Relaxed point defects in InLaN2 (Pna21)

Each is one defect in a periodic cell, named by the atoms that it adds and removes. Nearby atoms may have rearranged, and its site needn't be the most stable one. Unless it was free, the lattice is the bulk crystal's, which may come from another functional.

Mg in place of one In atom (In15La16MgN32, charge +3), loosely relaxed in HSE06:
64
Lattice="0 0 11.6004 -6.6217 -7.6797 5.8002 6.6217 -7.6797 5.8002" pbc="T T T"
N 0.679 -2.724 2.274
In -0.454 -0.949 2.885
N -0.352 -0.887 5.105
N -0.6 -4.898 5.196
N 2.704 -6.751 5.339
La 0.764 -2.932 5.697
In 0.5 -6.729 5.773
In 3.817 -4.829 5.752
In -2.549 -4.472 5.856
N 0.331 -6.778 7.925
N -2.986 -4.734 7.904
N 3.634 -4.65 7.898
N 0.665 -10.424 8.139
N -2.686 -8.673 8.129
N 4.005 -8.711 8.144
N 0.668 -2.797 8.25
In -0.53 -1.046 8.235
La 2.617 -6.685 8.522
In -3.801 -10.516 8.627
In 2.806 -10.51 8.626
In -0.504 -8.633 8.636
La -0.689 -4.819 8.695
La -4.035 -6.721 8.776
N -3.67 -10.688 10.781
N 2.943 -10.654 10.793
N -0.342 -8.507 10.803
N 2.652 -6.588 11.007
N 0.05 -0.578 11.023
N -0.671 -12.437 11.072
N -0.632 -4.865 11.125
N -3.956 -6.658 11.296
La 3.941 -8.558 11.384
La -2.563 -8.702 11.488
La 0.872 -2.964 11.46
La 0.68 -10.519 11.551
In 0.523 -6.698 11.573
In 3.863 -4.871 11.608
In -2.784 -4.781 11.594
Mg 0.227 -14.027 11.857
N 0.389 -6.81 13.741
N 0.365 -14.401 13.84
N -2.956 -4.677 13.754
N 3.639 -4.712 13.756
N 3.979 -8.762 13.897
N 0.654 -10.441 14.023
N -2.662 -8.681 13.963
La -4.026 -6.732 14.076
La -0.657 -4.75 14.312
La 2.637 -6.75 14.442
La -0.741 -12.377 14.506
In -3.761 -10.498 14.468
In 2.793 -10.524 14.478
In -0.5 -8.62 14.488
N -3.48 -10.692 16.636
N 3.02 -10.611 16.637
N -0.466 -8.512 16.656
N -5.353 -8.069 16.776
N -0.616 -12.529 16.941
La 0.693 -10.511 17.313
La -2.699 -8.622 17.3
In 0.451 -14.342 17.359
La 4.111 -8.66 17.355
N 0.293 -14.497 19.551
La -0.699 -12.402 20.223

Mg in place of one In atom (In15La16MgN32, charge +2, atomic moments summing to 0.7 μB), loosely relaxed in HSE06:
64
Lattice="0 0 11.6004 -6.6217 -7.6797 5.8002 6.6217 -7.6797 5.8002" pbc="T T T"
N 0.677 -2.743 2.271
In -0.457 -0.951 2.856
N -0.339 -0.869 5.04
N -0.594 -4.881 5.201
N 2.7 -6.731 5.342
La 0.74 -2.887 5.725
In 0.494 -6.721 5.785
In 3.825 -4.817 5.76
In -2.551 -4.473 5.851
N 0.341 -6.777 7.942
N -2.972 -4.716 7.901
N 3.649 -4.681 7.914
N -2.679 -8.7 8.095
N 4.013 -8.74 8.087
N 0.66 -10.429 8.163
N 0.667 -2.812 8.257
La 2.637 -6.733 8.529
In -0.494 -1.012 8.498
In -3.807 -10.525 8.634
In 2.814 -10.513 8.626
In -0.518 -8.634 8.64
La -4.034 -6.738 8.713
La -0.682 -4.814 8.723
N -3.679 -10.672 10.799
N 2.972 -10.614 10.805
N -0.365 -8.493 10.812
N -0.001 -0.556 10.793
N 2.667 -6.619 11.029
N -0.653 -12.45 11.082
N -3.953 -6.648 11.175
N -0.635 -4.835 11.164
La 0.83 -2.864 11.448
La 0.686 -10.513 11.531
La -2.593 -8.66 11.514
La 4.004 -8.547 11.482
In 0.524 -6.684 11.578
In 3.862 -4.873 11.612
In -2.813 -4.806 11.615
Mg 0.241 -14.12 11.799
N 0.379 -6.809 13.747
N 0.356 -14.409 13.803
N -3.004 -4.73 13.785
N 3.663 -4.716 13.77
N 0.663 -10.426 14.006
N -2.673 -8.705 13.981
N 3.996 -8.737 13.984
La -4.075 -6.784 14.285
La -0.679 -4.751 14.299
La -0.715 -12.392 14.478
In -3.774 -10.534 14.482
In 2.8 -10.518 14.494
In -0.507 -8.622 14.495
La 2.629 -6.736 14.457
N -5.298 -8.029 16.589
N -3.523 -10.712 16.655
N 3.014 -10.62 16.656
N -0.48 -8.5 16.662
N -0.612 -12.524 16.93
In 0.479 -14.349 17.34
La 0.688 -10.497 17.322
La -2.759 -8.619 17.266
La 4.15 -8.636 17.29
N 0.324 -14.508 19.5
La -0.683 -12.43 20.224

Mg in place of one In atom (In15La16MgN32, charge +1, atomic moments summing to 1.2 μB), loosely relaxed in HSE06:
64
Lattice="0 0 11.6004 -6.6217 -7.6797 5.8002 6.6217 -7.6797 5.8002" pbc="T T T"
N 0.67 -2.747 2.302
In -0.459 -0.935 2.859
N -0.342 -0.839 5.041
N 2.704 -6.716 5.33
N -0.561 -4.836 5.252
La 0.727 -2.869 5.722
In 0.495 -6.695 5.78
In 3.83 -4.811 5.759
In -2.707 -4.745 5.756
N 0.357 -6.79 7.943
N -2.96 -4.685 7.917
N 3.658 -4.677 7.917
N -2.667 -8.71 8.089
N 4.01 -8.734 8.096
N 0.662 -10.433 8.176
N 0.677 -2.784 8.24
In -0.482 -0.99 8.512
In -3.806 -10.518 8.65
In 2.823 -10.515 8.647
La 2.643 -6.732 8.55
La -0.685 -4.787 8.646
In -0.515 -8.633 8.651
La -4.018 -6.712 8.66
N -3.663 -10.656 10.812
N 2.993 -10.632 10.817
N -0.37 -8.497 10.824
N -0.064 -0.614 10.809
N 2.669 -6.643 11.049
N -0.648 -12.464 11.065
N -3.948 -6.627 11.099
N -0.637 -4.841 11.104
La 0.702 -10.524 11.514
La -2.605 -8.629 11.525
La 4.009 -8.602 11.5
La 0.821 -2.89 11.465
In 0.512 -6.674 11.57
In 3.863 -4.881 11.604
In -2.804 -4.804 11.59
Mg 0.261 -14.138 11.77
N 0.359 -6.788 13.745
N 0.347 -14.4 13.783
N -3 -4.721 13.754
N 3.66 -4.708 13.764
N 0.666 -10.413 13.995
N -2.678 -8.683 13.995
N 4.003 -8.707 14.01
La -4.048 -6.749 14.397
La 2.619 -6.723 14.45
La -0.696 -4.746 14.368
La -0.704 -12.388 14.475
In -3.776 -10.524 14.479
In 2.815 -10.516 14.485
In -0.507 -8.615 14.494
N -3.528 -10.724 16.642
N -5.354 -8.09 16.612
N 3 -10.615 16.654
N -0.463 -8.497 16.663
N -0.605 -12.52 16.936
In 0.51 -14.34 17.35
La 0.698 -10.493 17.331
La -2.744 -8.623 17.275
La 4.136 -8.633 17.284
N 0.368 -14.492 19.519
La -0.683 -12.429 20.217

Mg in place of one In atom (In15La16MgN32, atomic moments summing to 0.7 μB), relaxed in HSE06:
64
Lattice="0 0 11.6004 -6.6217 -7.6797 5.8002 6.6217 -7.6797 5.8002" pbc="T T T"
N 0.654 -2.777 2.355
In -0.478 -0.946 2.852
N -0.362 -0.848 5.03
N -3.963 -6.653 5.311
N 2.641 -6.637 5.266
N -0.648 -4.86 5.254
La 0.687 -2.871 5.71
In 0.48 -6.681 5.756
In -2.814 -4.85 5.761
In 3.741 -4.831 5.775
N 0.347 -6.828 7.927
N -2.938 -4.673 7.926
N 3.675 -4.691 7.931
N 0.654 -10.492 8.17
N -2.638 -8.74 8.169
N 3.966 -8.718 8.178
N 0.654 -2.792 8.174
La -4 -6.725 8.556
La 2.619 -6.732 8.601
La -0.69 -4.782 8.615
In -3.816 -10.527 8.663
In 2.822 -10.531 8.655
In -0.492 -8.674 8.67
In -0.496 -0.975 8.687
N 2.925 -10.668 10.83
N -3.655 -10.65 10.837
N -0.304 -8.578 10.843
N -0.347 -0.796 10.839
N -0.701 -12.702 11.04
N -3.957 -6.631 11.04
N 2.655 -6.635 11.061
N -0.647 -4.878 11.082
La 0.694 -10.64 11.456
La -2.61 -8.604 11.497
La 3.994 -8.625 11.5
La 0.678 -2.842 11.485
Mg 0.556 -14.45 11.64
In 0.5 -6.697 11.565
In -2.813 -4.828 11.559
In 3.783 -4.821 11.563
N 0.363 -14.463 13.73
N 0.346 -6.829 13.727
N -2.966 -4.702 13.734
N 3.649 -4.7 13.733
N 0.654 -10.5 13.908
N -2.653 -8.721 13.956
N 3.967 -8.709 13.959
In 2.816 -10.524 14.449
In -0.494 -8.685 14.439
La 2.611 -6.741 14.402
La -0.687 -4.78 14.386
La -0.679 -12.495 14.461
In -3.807 -10.523 14.461
La -4.004 -6.738 14.47
N -3.674 -10.663 16.626
N 2.975 -10.654 16.62
N -0.334 -8.533 16.606
N -0.65 -12.546 16.94
La 0.72 -10.543 17.301
La -2.613 -8.626 17.301
La 4.03 -8.608 17.308
In 0.524 -14.381 17.36
N 0.363 -14.505 19.524
La -0.69 -12.483 20.089

Mg in place of one In atom (In15La16MgN32, charge -1), relaxed in HSE06:
64
Lattice="0 0 11.6004 -6.6217 -7.6797 5.8002 6.6217 -7.6797 5.8002" pbc="T T T"
N 0.65 -2.8 2.372
In -0.48 -0.959 2.851
N -0.35 -0.858 5.029
N -3.972 -6.661 5.3
N 2.664 -6.624 5.256
N -0.646 -4.88 5.259
In 3.848 -4.817 5.749
La 0.692 -2.89 5.703
In 0.509 -6.687 5.753
In -2.822 -4.858 5.75
N 0.346 -6.826 7.925
N -2.951 -4.676 7.923
N 3.648 -4.703 7.921
N 0.653 -10.482 8.166
N -2.655 -8.729 8.161
N 3.967 -8.718 8.177
N 0.655 -2.799 8.167
La -4.03 -6.727 8.535
La 2.615 -6.732 8.599
La -0.696 -4.785 8.607
In -3.811 -10.532 8.662
In 2.813 -10.529 8.657
In -0.502 -8.673 8.661
In -0.494 -0.981 8.695
N -3.665 -10.652 10.831
N 2.97 -10.673 10.822
N -0.352 -8.535 10.829
N -0.348 -0.845 10.844
N -3.97 -6.633 11.024
N -0.63 -12.572 11.077
N 2.661 -6.642 11.064
N -0.658 -4.877 11.069
La 0.691 -10.599 11.499
La -2.625 -8.608 11.491
La 4.011 -8.64 11.498
La 0.687 -2.855 11.496
Mg 0.483 -14.395 11.582
In 0.5 -6.688 11.557
In -2.823 -4.836 11.556
In 3.821 -4.828 11.559
N 0.35 -14.497 13.694
N 0.345 -6.823 13.726
N -2.973 -4.705 13.728
N 3.665 -4.698 13.73
N 0.659 -10.476 13.965
N -2.661 -8.718 13.964
N 3.965 -8.711 13.963
La -0.682 -12.499 14.357
La 2.615 -6.728 14.402
La -0.7 -4.785 14.397
In -3.806 -10.536 14.46
In 2.816 -10.521 14.463
In -0.501 -8.673 14.456
La -4.019 -6.734 14.465
N -3.661 -10.67 16.626
N 2.964 -10.66 16.632
N -0.339 -8.533 16.624
N -0.651 -12.564 16.842
La 0.693 -10.578 17.296
La -2.618 -8.625 17.297
La 4.038 -8.612 17.303
In 0.505 -14.369 17.354
N 0.355 -14.505 19.521
La -0.689 -12.485 20.245
